Relaxed structures: P-3m1 HfS2(0001) on R-3c TeO3(0001)

7 cells of HfS2(0001) on 4 of TeO3(0001), with [41-50] along [11-20]; the film is strained by +1.7% and +1.7% in the plane and −1.0% along its normal. The learned potential PET-MAD placed the film on the substrate, for up to three pairs of terminations. DFT then relaxed up to 6 Å on each side of the interface, with the rest of the substrate held and the rest of the film rigid, and the same atoms of each slab alone.

The strained slab of P-3m1 HfS2(0001) alone (28 Hf and 56 S atoms), relaxed in r2SCAN+rVV10:
84
Lattice="-4.883 8.4577 0 -4.883 -8.4577 0 0 0 33.6" pbc="T T F"
S -5.337 -6.954 6.664
S -4.641 -3.329 6.663
S -7.43 -0.913 6.667
S -3.942 0.296 6.664
S -6.733 2.712 6.664
S -3.244 3.922 6.664
S -6.032 6.34 6.664
Hf -6.035 -4.943 8.069
Hf -2.545 -3.732 8.069
Hf -5.336 -1.318 8.071
Hf -1.849 -0.107 8.071
Hf -8.127 1.1 8.073
Hf -4.64 2.307 8.067
Hf -3.94 5.932 8.072
S -3.943 -5.34 9.475
S -6.733 -2.925 9.479
S -3.245 -1.715 9.475
S -6.034 0.701 9.475
S -2.548 1.908 9.475
S -5.338 4.325 9.474
S -4.64 7.95 9.477
S -5.339 -6.945 12.472
S -4.641 -3.32 12.472
S -7.431 -0.904 12.472
S -3.943 0.305 12.472
S -6.734 2.721 12.472
S -3.246 3.929 12.472
S -6.036 6.346 12.472
Hf -6.036 -4.93 13.88
Hf -2.548 -3.722 13.88
Hf -5.338 -1.305 13.88
Hf -1.85 -0.097 13.88
Hf -8.129 1.111 13.88
Hf -4.641 2.32 13.88
Hf -3.943 5.944 13.88
S -3.944 -5.333 15.287
S -6.734 -2.916 15.287
S -3.247 -1.708 15.287
S -6.037 0.708 15.287
S -2.549 1.917 15.287
S -5.339 4.333 15.287
S -4.642 7.958 15.287
S -5.339 -6.945 18.299
S -4.641 -3.32 18.299
S -7.431 -0.904 18.299
S -3.943 0.305 18.299
S -6.734 2.721 18.299
S -3.246 3.929 18.299
S -6.036 6.346 18.299
Hf -6.036 -4.93 19.707
Hf -2.548 -3.722 19.707
Hf -5.338 -1.305 19.707
Hf -1.85 -0.097 19.707
Hf -8.129 1.111 19.707
Hf -4.641 2.32 19.707
Hf -3.943 5.944 19.707
S -3.944 -5.333 21.115
S -6.734 -2.916 21.115
S -3.247 -1.708 21.115
S -6.037 0.708 21.115
S -2.549 1.917 21.115
S -5.339 4.333 21.115
S -4.642 7.958 21.115
S -5.334 -6.948 24.124
S -4.636 -3.324 24.124
S -7.427 -0.907 24.124
S -3.939 0.301 24.124
S -6.729 2.718 24.124
S -3.241 3.926 24.124
S -6.031 6.342 24.124
Hf -6.026 -4.937 25.53
Hf -2.538 -3.729 25.53
Hf -5.329 -1.313 25.53
Hf -1.841 -0.104 25.53
Hf -8.119 1.104 25.53
Hf -4.631 2.312 25.53
Hf -3.934 5.937 25.53
S -3.938 -5.334 26.936
S -6.728 -2.918 26.936
S -3.24 -1.709 26.936
S -6.03 0.707 26.936
S -2.542 1.915 26.936
S -5.333 4.332 26.936
S -4.635 7.957 26.936
